Relaxed structures from a DFT study of interstitial O in amorphous Ga-Zn oxide (Ga:Zn = 1:5)

They can include metastable forms and reference structures, such as a clean host or a free molecule. Learned potentials proposed many of the starting structures, and made any amorphous part.

A periodic cell (Ga12O79Zn60), relaxed in r2SCAN:
151
Lattice="12.244 0 0 0 12.244 0 0 0 12.244" pbc="T T T"
O 2.724 9.781 0.016
Zn 8.881 11.734 0.005
O 7.602 10.291 0.077
Ga 1.001 3.519 0.208
O 4.991 12.102 0.212
Ga 3.813 8.3 0.345
O 10.282 9.938 0.27
Zn 7.643 2.39 0.411
Zn 5.724 10.296 0.394
O 0.837 5.315 0.503
Ga 8.771 9.011 0.721
O 0.062 0.4 0.752
O 9.493 2.386 0.958
Zn 5.746 4.374 1.122
Zn 11.374 6.12 1.076
Zn 2.603 5.827 1.241
O 9.611 5.523 1.425
Zn 11.24 11.225 1.509
O 5.203 8.846 1.634
O 0.314 9.789 1.744
O 3.141 1.364 1.782
O 6.28 2.476 1.944
O 0.63 2.873 1.862
O 3.999 4.685 1.858
O 2.7 7.723 1.892
Zn 2.233 9.909 1.881
Zn 5.18 0.759 1.968
Ga 1.231 1.127 1.968
O 9.465 11.942 2.039
O 6.489 5.949 2.42
Ga 9.533 1.509 2.542
O 8.273 9.025 2.556
Zn 6.609 7.87 2.673
Zn 3.485 3.006 2.85
Zn 8.406 5.571 2.871
O 11.941 6.709 2.916
Zn 7.941 11.056 2.943
O 6.016 11.503 2.902
Zn 12.124 8.761 3.22
O 0.865 5.833 3.252
Zn 4.944 9.886 3.302
Zn 0.206 3.818 3.546
Zn 5.003 5.336 3.51
O 3.135 10.479 3.477
O 1.017 0.271 3.555
O 10.819 2.164 3.659
Zn 2.294 7.171 3.68
O 8.133 1.509 3.767
Ga 6.768 2.796 3.881
O 2.083 3.494 4.124
O 5.037 3.479 4.159
O 7.939 4.219 4.319
Zn 2.694 0.06 4.402
O 8.73 6.761 4.441
Zn 8.975 8.716 4.449
Zn 10.685 6.483 4.523
O 6.008 8.631 4.476
O 4.365 0.913 4.636
O 10.883 8.752 4.623
Zn 11.901 0.957 4.709
O 3.641 6.158 4.689
O 1.23 8.421 4.734
Zn 9.67 3.354 4.793
O 11.136 4.593 4.813
Zn 5.99 12.048 4.85
O 7.871 11.241 4.928
Zn 2.496 9.78 5.189
Ga 2.699 4.676 5.326
Zn 8.924 0.587 5.402
Zn 7.651 5.667 5.699
Zn 4.905 7.505 5.658
O 6.528 2.173 5.893
Zn 6.954 9.72 5.944
O 10.687 12.158 5.877
Ga 4.665 2.183 5.953
Ga 12.195 8.446 6.105
O 2.138 11.432 6.196
O 0.4 1.798 6.307
O 3.702 8.817 6.334
O 9.331 2.346 6.435
O 11.287 6.852 6.468
O 8.723 9.093 6.512
O 5.594 10.968 6.513
O 3.69 3.641 6.572
O 1.395 4.914 6.649
O 5.905 6.133 6.614
Zn 11.648 4.887 6.668
Zn 9.991 10.637 6.838
Zn 0.394 11.92 6.99
Zn 1.704 2.891 7.082
O 11.85 9.967 7.124
Ga 7.696 2.444 7.324
Zn 9.654 7.5 7.301
Zn 3.756 11.292 7.254
O 4.418 0.997 7.509
Zn 11.028 1.956 7.462
O 8.493 5.997 7.466
Zn 4.612 5.088 7.641
O 1.156 8.007 7.836
Zn 6.15 12.215 7.895
Ga 2.96 8.493 7.958
O 7.828 0.79 8.069
Zn 1.625 6.116 8.141
O 10.922 3.881 8.162
Zn 6.861 6.739 8.303
O 3.54 6.798 8.431
O 11.943 0.562 8.644
O 7.435 3.631 8.668
Zn 9.098 4.638 8.745
O 9.574 10.986 8.802
O 2.068 2.576 8.887
Zn 12.004 8.999 8.876
O 3.406 10.026 8.906
O 6.892 8.624 8.999
Zn 8.562 9.445 8.952
O 10.202 8.202 9.075
Zn 3.701 1.54 9.207
O 4.374 4.437 9.418
Zn 5.275 9.691 9.59
Zn 8.735 0.407 9.664
O 5.927 11.47 9.655
O 1.07 5.309 9.79
Zn 0.894 1.409 9.934
Zn 11.232 11.418 9.859
Zn 11.597 4.315 9.953
Zn 2.616 4.021 10.059
O 6.312 6.124 10.059
Zn 6.113 3.842 10.157
Zn 4.383 6.313 10.205
O 0.373 10.112 10.355
O 2.502 0.403 10.528
O 9.863 5.214 10.478
O 5.024 2.015 10.59
Zn 2.323 10.726 10.612
Zn 10.147 7.166 10.678
Zn 6.856 7.764 10.943
O 10.158 0.303 10.994
Ga 5.925 0.463 10.979
O 12.132 2.803 11.105
Zn 1.21 6.594 11.236
O 5.191 8.727 11.286
O 7.643 0.905 11.394
O 3.155 6.767 11.636
O 2.665 3.228 11.811
O 11.771 7.403 11.764
O 8.52 7.513 11.876
Zn 3.429 1.419 11.986
O 7.023 4.134 11.953
Zn 8.628 5.253 12.048
Zn 12.101 9.287 12.076
Zn 10.955 1.634 12.158

A periodic cell (Ga12O79Zn60), relaxed in HSE06:
151
Lattice="12.244 0 0 0 12.244 0 0 0 12.244" pbc="T T T"
O 2.735 9.785 0.017
Zn 8.879 11.741 0.02
O 7.601 10.296 0.088
Ga 0.994 3.521 0.21
O 4.997 12.106 0.218
Ga 3.813 8.305 0.342
O 10.277 9.94 0.289
Zn 7.641 2.39 0.403
Zn 5.723 10.294 0.389
O 0.843 5.314 0.506
Ga 8.765 9.018 0.723
O 0.059 0.411 0.768
O 9.485 2.372 0.963
Zn 5.764 4.366 1.135
Zn 11.374 6.123 1.073
Zn 2.626 5.829 1.211
O 9.61 5.519 1.421
Zn 11.242 11.23 1.514
O 5.197 8.851 1.632
O 0.308 9.786 1.749
O 3.134 1.368 1.782
O 4.004 4.68 1.85
O 6.285 2.477 1.949
O 0.623 2.881 1.863
O 2.712 7.714 1.889
Zn 2.227 9.899 1.877
Zn 5.182 0.758 1.971
Ga 1.227 1.141 1.976
O 9.459 11.943 2.046
O 6.488 5.953 2.426
Ga 9.521 1.504 2.544
O 8.271 9.019 2.554
Zn 6.597 7.876 2.675
Zn 3.486 3.01 2.851
Zn 8.401 5.57 2.87
O 11.939 6.701 2.919
Zn 7.936 11.049 2.945
O 6.013 11.507 2.916
O 0.838 5.857 3.249
Zn 12.127 8.752 3.224
Zn 4.939 9.891 3.296
Zn 0.217 3.836 3.545
Zn 4.993 5.33 3.5
O 3.127 10.47 3.479
O 1.021 0.287 3.556
O 10.802 2.151 3.662
Zn 2.288 7.164 3.674
O 8.124 1.512 3.77
Ga 6.769 2.802 3.885
O 2.087 3.504 4.125
O 5.044 3.48 4.156
O 7.94 4.218 4.323
Zn 2.695 0.049 4.403
O 8.739 6.755 4.438
Zn 8.984 8.706 4.447
Zn 10.688 6.476 4.53
O 6.003 8.631 4.478
O 4.361 0.919 4.641
O 10.886 8.756 4.627
Zn 11.904 0.968 4.71
O 3.637 6.154 4.685
O 1.228 8.415 4.736
Zn 9.669 3.346 4.794
O 11.136 4.585 4.813
O 7.885 11.238 4.926
Zn 6.003 12.064 4.854
Zn 2.489 9.776 5.19
Ga 2.711 4.67 5.328
Zn 8.939 0.588 5.393
Zn 7.653 5.674 5.7
Zn 4.894 7.506 5.657
O 6.523 2.17 5.899
Zn 6.955 9.73 5.933
O 10.698 12.154 5.879
Ga 4.666 2.171 5.961
Ga 12.191 8.447 6.098
O 2.137 11.426 6.196
O 0.407 1.798 6.311
O 3.701 8.824 6.338
O 9.328 2.339 6.438
O 11.297 6.852 6.465
O 8.721 9.09 6.511
O 5.603 10.98 6.511
O 3.701 3.637 6.565
O 1.41 4.91 6.65
O 5.904 6.14 6.614
Zn 11.662 4.885 6.659
Zn 9.998 10.631 6.838
Zn 0.39 11.92 6.989
Zn 1.709 2.894 7.087
O 11.853 9.957 7.123
Zn 3.76 11.282 7.245
Ga 7.696 2.436 7.323
Zn 9.662 7.497 7.294
O 4.41 0.991 7.512
Zn 11.034 1.954 7.457
O 8.495 6.004 7.465
Zn 4.615 5.083 7.641
O 1.161 8.007 7.838
Zn 6.143 12.22 7.905
Ga 2.958 8.494 7.955
O 7.817 0.796 8.081
Zn 1.634 6.119 8.14
O 10.927 3.881 8.155
Zn 6.864 6.75 8.297
O 3.542 6.802 8.422
O 11.95 0.564 8.649
O 7.441 3.63 8.655
Zn 9.104 4.638 8.734
O 9.569 10.989 8.797
O 2.076 2.574 8.888
Zn 12.008 8.995 8.871
Zn 8.578 9.433 8.948
O 3.407 10.016 8.905
O 6.897 8.631 9.001
O 10.205 8.196 9.072
Zn 3.698 1.526 9.213
O 4.375 4.447 9.423
Zn 5.279 9.694 9.594
Zn 8.722 0.395 9.673
O 5.91 11.479 9.663
O 1.073 5.308 9.784
Zn 0.9 1.418 9.934
Zn 11.599 4.312 9.945
Zn 11.221 11.426 9.853
Zn 6.12 3.852 10.147
Zn 2.62 4.013 10.063
O 6.312 6.13 10.05
Zn 4.384 6.323 10.192
O 0.358 10.11 10.355
O 2.498 0.398 10.532
O 9.866 5.217 10.469
O 5.017 2.012 10.593
Zn 2.311 10.721 10.611
Zn 10.143 7.167 10.681
Zn 6.857 7.764 10.935
O 10.151 0.299 11.001
Ga 5.917 0.467 10.984
O 12.128 2.809 11.111
Zn 1.207 6.581 11.235
O 5.193 8.727 11.289
O 7.633 0.9 11.394
O 3.158 6.776 11.631
O 2.649 3.224 11.813
O 11.771 7.401 11.762
O 7.027 4.134 11.948
O 8.521 7.529 11.874
Zn 3.423 1.418 11.987
Zn 8.641 5.242 12.042
Zn 12.082 9.285 12.079
Zn 10.952 1.632 12.158

A periodic cell (Ga12O79Zn60, charge -1, net moment 1 μB), relaxed in r2SCAN:
151
Lattice="12.244 0 0 0 12.244 0 0 0 12.244" pbc="T T T"
O 2.681 9.73 0.025
O 7.592 10.258 0.103
Ga 0.983 3.563 0.222
O 5.007 12.044 0.199
O 10.277 9.925 0.263
Zn 7.658 2.354 0.381
Ga 3.774 8.249 0.353
Zn 5.708 10.237 0.392
O 0.831 5.343 0.633
O 0.084 0.422 0.69
Ga 8.779 8.989 0.737
O 9.506 2.37 0.949
Zn 5.804 4.349 1.141
Zn 11.389 6.28 1.213
Zn 2.637 5.736 1.391
Zn 11.224 11.281 1.422
O 9.653 5.487 1.459
O 5.158 8.794 1.645
O 3.17 1.329 1.738
O 0.3 9.878 1.763
Zn 5.207 0.714 1.934
Ga 1.264 1.086 1.934
O 6.327 2.424 1.938
O 0.682 2.835 1.854
O 4.057 4.58 1.872
O 2.595 7.678 1.899
Zn 2.212 9.832 1.919
O 9.452 11.941 2.027
O 6.496 5.933 2.427
Ga 9.557 1.5 2.538
O 8.281 9.001 2.572
Zn 6.599 7.855 2.69
Zn 3.558 2.919 2.877
Zn 8.409 5.578 2.868
O 11.737 7.162 2.909
O 6.032 11.478 2.906
Zn 7.961 11.028 2.967
Zn 11.809 9.116 3.3
Zn 4.945 9.864 3.307
Zn 1.478 7.145 3.393
O 1.023 0.248 3.529
Zn 0.205 3.69 3.539
O 1.514 5.241 3.527
Zn 4.985 5.347 3.535
O 3.145 10.466 3.476
O 10.862 2.146 3.651
O 8.193 1.534 3.799
Ga 6.806 2.789 3.875
O 5.082 3.443 4.145
O 2.134 3.151 4.257
O 7.954 4.232 4.322
Zn 2.69 0.03 4.416
Zn 10.739 6.411 4.37
O 8.78 6.76 4.454
O 6.022 8.635 4.483
Zn 9.009 8.681 4.484
O 4.357 0.919 4.609
Zn 11.927 0.916 4.722
O 3.75 6.168 4.734
O 1.112 8.51 4.725
Zn 9.676 3.337 4.785
O 11.162 4.563 4.779
O 10.773 9.324 4.838
Zn 5.976 12.052 4.845
O 7.871 11.256 4.945
Ga 2.549 4.815 5.123
Zn 2.518 9.706 5.159
Zn 8.91 0.594 5.464
Zn 4.863 7.496 5.633
Zn 7.652 5.678 5.706
O 10.693 0.001 5.95
Ga 4.651 2.246 5.89
O 6.527 2.185 5.898
Zn 6.945 9.719 5.942
Ga 12.149 8.567 6.123
O 2.141 11.4 6.181
O 0.449 1.789 6.31
O 11.248 6.937 6.298
O 3.718 8.851 6.374
O 9.333 2.39 6.453
O 3.636 3.696 6.463
O 5.589 10.98 6.501
O 1.37 4.948 6.607
Zn 11.643 4.957 6.631
O 5.937 6.163 6.643
O 8.665 9.081 6.609
Zn 10.039 10.598 6.732
Zn 1.782 2.934 7.004
Zn 0.445 11.954 7.039
O 11.898 10.037 7.238
Zn 3.755 11.266 7.238
Ga 7.691 2.456 7.33
Zn 9.664 7.469 7.287
Zn 11.057 1.974 7.435
O 4.398 1.024 7.471
Zn 4.546 5.101 7.539
O 8.507 5.975 7.476
O 1.13 7.992 7.84
Zn 6.118 0.012 7.87
O 7.827 0.776 8.023
Ga 2.932 8.496 7.97
O 10.956 3.929 8.133
Zn 1.625 6.101 8.133
Zn 6.858 6.73 8.316
O 3.527 6.801 8.434
O 11.949 0.603 8.668
O 7.474 3.603 8.711
Zn 9.124 4.627 8.749
O 2.066 2.605 8.85
O 9.582 10.977 8.769
Zn 12.015 8.98 8.93
Zn 8.565 9.43 8.859
O 3.392 10.022 8.929
O 6.896 8.605 9.044
O 10.223 8.162 9.062
Zn 3.7 1.566 9.174
O 4.389 4.426 9.347
Zn 8.725 0.361 9.624
Zn 5.273 9.68 9.597
O 5.905 11.473 9.62
O 1.088 5.339 9.818
Zn 11.226 11.417 9.825
Zn 0.911 1.451 9.932
Zn 11.622 4.345 9.931
Zn 2.634 4.036 10.032
Zn 6.126 3.899 10.148
O 6.311 6.104 10.079
Zn 4.376 6.293 10.187
O 0.369 10.13 10.384
O 2.506 0.419 10.522
O 9.882 5.21 10.482
O 4.998 2.008 10.606
Zn 2.319 10.738 10.636
Zn 10.163 7.165 10.694
O 10.142 0.286 10.986
Ga 5.9 0.444 10.964
Zn 6.862 7.75 10.959
O 12.128 2.843 11.107
Zn 1.238 6.565 11.328
O 5.174 8.705 11.294
O 7.628 0.878 11.359
O 3.189 6.696 11.672
O 2.638 3.273 11.794
O 11.79 7.413 11.775
O 8.53 7.489 11.897
Zn 3.424 1.474 11.96
O 7.062 4.117 11.955
Zn 10.952 1.641 12.111
Zn 8.694 5.212 12.076
Zn 12.128 9.29 12.112
Zn 8.854 11.708 12.222

A periodic cell (Ga12O79Zn60, charge -1, net moment 1 μB), relaxed in HSE06:
151
Lattice="12.244 0 0 0 12.244 0 0 0 12.244" pbc="T T T"
O 2.698 9.742 0.022
O 7.595 10.264 0.101
Ga 0.977 3.572 0.228
O 5.017 12.05 0.209
Ga 3.782 8.267 0.343
O 10.271 9.938 0.279
Zn 7.655 2.358 0.376
Zn 5.714 10.24 0.387
O 0.849 5.35 0.637
O 0.081 0.436 0.706
Ga 8.775 9.001 0.736
O 9.498 2.364 0.954
Zn 5.839 4.362 1.162
Zn 11.388 6.279 1.211
Zn 2.703 5.758 1.27
Zn 11.23 11.289 1.436
O 9.65 5.477 1.457
O 5.16 8.802 1.638
O 3.163 1.341 1.732
O 0.296 9.881 1.759
Zn 5.211 0.714 1.938
Ga 1.261 1.106 1.939
O 6.329 2.432 1.943
O 0.665 2.846 1.854
O 4.071 4.602 1.858
O 2.616 7.666 1.883
Zn 2.206 9.817 1.91
O 9.449 11.949 2.035
O 6.497 5.939 2.44
Ga 9.546 1.503 2.54
O 8.28 9.001 2.566
Zn 6.592 7.864 2.692
Zn 3.575 2.941 2.84
Zn 8.41 5.582 2.874
O 11.748 7.132 2.905
O 6.03 11.483 2.921
Zn 7.957 11.025 2.97
Zn 11.839 9.061 3.286
Zn 4.941 9.868 3.299
Zn 1.511 7.092 3.37
O 1.029 0.273 3.528
Zn 0.147 3.691 3.532
Zn 4.971 5.343 3.538
O 3.136 10.45 3.475
O 1.463 5.192 3.644
O 10.847 2.143 3.654
O 8.19 1.549 3.804
Ga 6.799 2.797 3.881
O 5.078 3.439 4.138
O 2.155 3.169 4.229
O 7.94 4.237 4.328
Zn 2.692 0.004 4.41
Zn 10.754 6.405 4.378
O 8.791 6.761 4.45
O 6.015 8.636 4.482
Zn 9.025 8.678 4.475
O 4.349 0.916 4.617
Zn 11.93 0.927 4.722
O 3.742 6.159 4.746
O 1.12 8.469 4.72
Zn 9.647 3.322 4.797
O 11.12 4.552 4.799
O 10.789 9.31 4.82
O 7.883 11.256 4.942
Zn 5.985 12.064 4.852
Ga 2.55 4.814 5.169
Zn 2.502 9.686 5.152
Zn 8.923 0.591 5.455
Zn 4.851 7.498 5.633
Zn 7.657 5.694 5.707
Ga 4.644 2.232 5.893
O 6.515 2.184 5.904
Zn 6.948 9.727 5.929
O 10.704 12.236 5.943
Ga 12.142 8.565 6.096
O 2.134 11.383 6.173
O 0.455 1.793 6.31
O 11.262 6.934 6.305
O 3.717 8.862 6.377
O 9.323 2.371 6.464
O 3.636 3.682 6.465
O 5.598 10.987 6.499
Zn 11.651 4.949 6.627
O 5.934 6.169 6.643
O 8.669 9.08 6.599
O 1.375 4.929 6.651
Zn 10.046 10.594 6.731
Zn 1.774 2.93 7.041
Zn 0.437 11.947 7.031
O 11.898 10.02 7.224
Zn 3.755 11.249 7.214
Ga 7.683 2.444 7.332
Zn 9.674 7.469 7.278
Zn 11.063 1.968 7.431
O 4.384 1.014 7.471
Zn 4.553 5.094 7.54
O 8.509 5.986 7.476
Zn 6.103 0.011 7.882
O 1.14 7.994 7.852
O 7.803 0.783 8.047
Ga 2.932 8.499 7.966
O 10.953 3.921 8.132
Zn 1.629 6.114 8.15
Zn 6.862 6.744 8.308
O 3.531 6.808 8.423
O 11.96 0.601 8.669
O 7.475 3.608 8.695
Zn 9.127 4.628 8.736
Zn 8.582 9.421 8.846
O 9.577 10.985 8.764
O 2.077 2.599 8.874
Zn 12.017 8.98 8.917
O 3.393 10.014 8.926
O 6.901 8.616 9.04
O 10.222 8.162 9.058
Zn 3.697 1.538 9.182
O 4.391 4.442 9.356
Zn 8.713 0.355 9.635
Zn 5.276 9.685 9.598
O 5.884 11.482 9.632
O 1.088 5.333 9.823
Zn 11.216 11.427 9.82
Zn 0.912 1.451 9.94
Zn 11.62 4.337 9.927
Zn 2.643 4.031 10.046
Zn 6.138 3.917 10.139
O 6.317 6.115 10.071
Zn 4.386 6.313 10.167
O 0.354 10.129 10.379
O 2.5 0.415 10.533
O 9.885 5.214 10.472
O 4.989 2.003 10.611
Zn 2.307 10.733 10.631
Zn 10.155 7.168 10.693
Zn 6.872 7.758 10.947
O 10.137 0.291 10.99
Ga 5.894 0.449 10.973
O 12.129 2.85 11.119
Zn 1.22 6.563 11.319
O 5.181 8.704 11.292
O 7.62 0.875 11.365
O 3.19 6.715 11.652
O 2.633 3.286 11.813
O 11.783 7.416 11.773
O 8.535 7.506 11.897
Zn 3.42 1.481 11.959
O 7.068 4.121 11.95
Zn 10.95 1.642 12.116
Zn 8.711 5.198 12.07
Zn 12.104 9.295 12.109
Zn 8.857 11.717 12.236

A periodic cell (Ga12O79Zn60, charge -1, net moment 1 μB), relaxed in HSE06:
151
Lattice="12.244 0 0 0 12.244 0 0 0 12.244" pbc="T T T"
Zn 8.808 11.79 0.047
O 10.29 9.996 0.18
Ga 0.938 3.63 0.266
O 5.015 11.99 0.277
Zn 7.583 2.421 0.439
Ga 3.824 8.275 0.367
Zn 5.772 10.201 0.407
Ga 8.78 9.043 0.586
O 0.038 0.461 0.718
O 0.77 5.404 0.696
O 9.414 2.347 1.019
Zn 5.704 4.365 1.166
Zn 11.245 6.29 1.164
Zn 2.636 5.808 1.284
O 9.551 5.388 1.374
Zn 11.213 11.277 1.435
O 5.231 8.773 1.644
O 3.13 1.345 1.739
O 0.331 9.909 1.708
Ga 1.235 1.114 1.943
O 0.643 2.865 1.879
O 3.93 4.588 1.931
O 2.67 7.72 1.903
Zn 2.246 9.931 1.855
Zn 5.196 0.687 1.983
O 6.255 2.439 1.972
O 9.428 11.909 2.039
O 6.404 5.857 2.378
O 8.313 9.01 2.396
Ga 9.481 1.452 2.582
Zn 8.364 5.49 2.825
O 11.129 7.319 2.807
Zn 3.481 2.918 2.945
Zn 6.711 7.769 2.88
Zn 7.994 10.925 3.027
O 6.074 11.469 2.968
Zn 12.073 8.986 3.249
Zn 4.939 9.865 3.256
O 1.007 0.269 3.529
O 3.137 10.496 3.456
Zn 0.306 3.611 3.64
Zn 4.956 5.3 3.552
O 10.785 2.097 3.668
Zn 2.294 7.197 3.689
O 8.101 1.479 3.815
Zn 9.527 8.153 3.757
Ga 6.773 2.781 3.884
O 1.217 5.588 3.862
O 5.07 3.439 4.196
O 8.223 6.882 4.235
O 2.122 3.121 4.336
O 7.947 4.194 4.327
Zn 11.653 6.232 4.276
Zn 2.669 0.099 4.431
O 5.929 8.674 4.504
O 4.371 0.905 4.633
Zn 11.923 0.95 4.731
O 3.677 6.165 4.726
O 1.158 8.489 4.694
O 10.818 9.222 4.72
Zn 9.655 3.335 4.787
O 11.191 4.45 4.843
Zn 6.008 12.032 4.88
O 7.995 11.204 4.981
Ga 2.417 4.77 5.147
Zn 2.48 9.815 5.157
Zn 8.909 0.638 5.477
Zn 7.568 5.721 5.641
Zn 4.846 7.522 5.674
O 6.509 2.145 5.943
Ga 4.632 2.249 5.9
Zn 7.025 9.656 5.853
O 10.685 12.195 5.882
Zn 9.998 10.417 6.021
Ga 12.203 8.53 6.131
O 11.304 6.894 6.21
O 2.102 11.441 6.203
O 3.634 8.846 6.342
O 0.387 1.755 6.375
O 9.314 2.377 6.473
O 3.623 3.686 6.498
O 5.642 10.962 6.51
O 5.854 6.153 6.645
O 1.344 4.907 6.714
Zn 11.617 4.904 6.683
O 8.675 9.145 6.768
Zn 1.778 2.883 7.004
Zn 0.301 11.919 7.038
Zn 9.678 7.461 7.118
O 11.767 10.02 7.154
Zn 3.769 11.301 7.205
Ga 7.675 2.423 7.349
O 8.475 6 7.391
O 4.399 1.012 7.495
Zn 11.026 1.994 7.489
Zn 4.486 5.086 7.566
O 1.096 8.04 7.809
Zn 6.143 12.229 7.89
Ga 2.901 8.531 7.963
O 7.873 0.75 8.079
O 10.893 3.918 8.174
Zn 1.586 6.142 8.165
Zn 6.828 6.755 8.268
O 3.472 6.845 8.456
O 11.867 0.589 8.727
O 7.455 3.57 8.724
Zn 9.063 4.665 8.703
Zn 8.572 9.343 8.728
O 2.045 2.587 8.868
Zn 11.941 9.068 8.879
O 3.373 10.043 8.91
O 10.22 8.13 8.964
O 6.841 8.615 9.002
Zn 3.664 1.519 9.195
O 9.421 10.944 9.305
O 4.337 4.465 9.388
Zn 5.262 9.706 9.595
O 5.804 11.526 9.646
Zn 8.619 0.6 9.788
O 1.03 5.358 9.835
Zn 0.87 1.482 9.947
Zn 2.577 4.04 10.03
Zn 11.557 4.363 9.962
O 6.302 6.109 10.033
Zn 6.086 3.937 10.141
Zn 11.257 11.534 10.055
Zn 4.362 6.34 10.185
O 9.811 5.229 10.439
O 0.345 10.152 10.363
O 2.446 0.439 10.571
Zn 10.149 7.169 10.61
Zn 2.323 10.75 10.624
O 4.909 1.995 10.665
Zn 6.854 7.767 10.894
Ga 5.813 0.439 11.031
O 10.087 0.432 11.06
O 12.092 2.893 11.158
Zn 1.195 6.575 11.337
O 5.167 8.686 11.271
O 7.532 0.932 11.428
O 3.163 6.726 11.685
O 11.742 7.421 11.742
O 2.58 3.356 11.822
O 8.537 7.517 11.801
O 6.954 4.134 11.95
Zn 3.357 1.556 11.984
Zn 8.577 5.255 11.998
Zn 12.112 9.283 12.094
Zn 10.928 1.742 12.226
O 2.712 9.733 12.237
O 7.605 10.29 12.164

A periodic cell (Ga12O79Zn60, charge -1, net moment 1 μB), relaxed in HSE06:
151
Lattice="12.244 0 0 0 12.244 0 0 0 12.244" pbc="T T T"
O 10.281 9.989 0.232
O 5.019 12.017 0.247
Ga 0.938 3.639 0.268
Ga 3.839 8.281 0.347
Zn 7.616 2.381 0.384
Zn 5.76 10.219 0.398
Ga 8.771 9.034 0.616
O 0.056 0.463 0.738
O 0.782 5.413 0.701
O 9.424 2.374 1.036
Zn 5.777 4.386 1.161
Zn 2.674 5.8 1.201
Zn 11.258 6.323 1.17
O 9.584 5.394 1.395
Zn 11.206 11.294 1.441
O 5.229 8.772 1.631
O 3.143 1.356 1.746
O 0.33 9.918 1.72
Zn 2.24 9.912 1.843
Zn 5.248 0.695 1.946
Ga 1.249 1.122 1.941
O 0.65 2.874 1.883
O 3.985 4.633 1.886
O 2.666 7.699 1.88
O 6.278 2.438 1.968
O 9.423 11.924 2.052
O 6.431 5.876 2.384
O 8.324 9.015 2.433
Ga 9.461 1.459 2.587
Zn 3.563 2.951 2.827
Zn 8.394 5.507 2.841
O 11.156 7.32 2.839
Zn 6.737 7.779 2.892
O 6.052 11.462 2.943
Zn 7.99 10.943 3.023
Zn 4.933 9.849 3.242
Zn 12.066 9.007 3.263
Zn 4.97 5.325 3.538
O 3.122 10.463 3.463
O 1.04 0.335 3.559
Zn 0.085 3.541 3.594
Zn 2.297 7.158 3.644
O 10.793 2.096 3.672
Zn 9.533 8.201 3.832
O 8.126 1.531 3.866
Ga 6.75 2.795 3.903
O 1.227 5.491 3.88
O 2.067 3.334 4.169
O 5.019 3.449 4.155
O 7.916 4.218 4.325
Zn 11.605 6.215 4.291
O 8.252 6.89 4.251
Zn 2.696 0.033 4.42
O 5.926 8.674 4.5
O 4.356 0.919 4.637
Zn 11.892 0.894 4.741
O 3.675 6.184 4.722
O 1.163 8.406 4.682
Zn 9.587 3.296 4.809
O 11.118 4.454 4.846
O 10.848 9.258 4.757
Zn 5.971 12.003 4.86
O 7.911 11.248 4.976
Zn 2.461 9.764 5.158
Ga 2.458 4.833 5.259
Zn 8.865 0.602 5.565
Zn 7.576 5.725 5.648
Zn 4.864 7.534 5.687
Ga 4.617 2.225 5.935
O 6.477 2.255 5.942
Zn 7.036 9.66 5.856
O 10.679 12.201 5.925
Ga 12.214 8.499 6.136
O 11.296 6.877 6.203
Zn 10.051 10.408 6.195
O 2.101 11.413 6.188
O 0.399 1.823 6.311
O 3.62 8.824 6.347
O 9.301 2.372 6.5
O 3.568 3.683 6.465
O 5.596 10.939 6.496
O 5.849 6.146 6.646
O 1.314 4.918 6.742
Zn 11.573 4.898 6.692
O 8.677 9.113 6.721
Zn 1.717 2.907 7.107
Zn 9.664 7.461 7.137
O 11.84 10.008 7.149
Zn 0.345 11.91 7.058
Zn 3.75 11.264 7.218
Ga 7.649 2.453 7.365
O 8.481 5.981 7.39
O 4.363 1.017 7.485
Zn 11.03 1.962 7.483
Zn 4.505 5.081 7.581
O 1.089 8.012 7.814
Zn 6.114 12.21 7.865
O 7.797 0.771 8.032
Ga 2.887 8.511 7.969
O 10.899 3.899 8.184
Zn 1.565 6.139 8.213
Zn 6.852 6.759 8.27
O 3.467 6.822 8.447
O 11.933 0.602 8.693
O 7.431 3.62 8.714
Zn 9.068 4.66 8.72
Zn 8.585 9.431 8.743
O 2.05 2.589 8.925
Zn 11.918 9.069 8.889
O 3.364 10.023 8.905
O 10.241 8.088 8.951
O 6.864 8.618 8.987
O 9.502 10.964 9.122
Zn 3.664 1.499 9.211
O 4.341 4.456 9.384
Zn 5.273 9.691 9.575
O 5.743 11.528 9.621
Zn 8.664 0.364 9.683
O 1.034 5.34 9.87
Zn 11.169 11.474 9.935
Zn 0.861 1.452 9.99
Zn 11.557 4.345 9.972
O 6.304 6.116 10.034
Zn 6.092 3.927 10.148
Zn 2.598 4.042 10.076
Zn 4.377 6.348 10.171
O 9.826 5.226 10.449
O 0.358 10.148 10.36
O 2.461 0.432 10.582
Zn 10.143 7.177 10.612
Zn 2.307 10.742 10.618
O 4.925 2.006 10.657
Zn 6.879 7.778 10.88
Ga 5.845 0.448 10.998
O 10.137 0.438 11.057
O 12.107 2.89 11.172
Zn 1.176 6.598 11.338
O 5.181 8.687 11.258
O 7.567 0.905 11.363
O 3.159 6.744 11.652
O 11.735 7.439 11.758
O 8.542 7.511 11.823
O 2.6 3.356 11.867
O 6.994 4.12 11.941
Zn 3.384 1.54 11.981
Zn 8.615 5.239 12.016
Zn 12.09 9.316 12.081
Zn 10.919 1.73 12.219
O 2.738 9.745 12.24
O 7.601 10.288 12.207
Zn 8.861 11.749 12.208
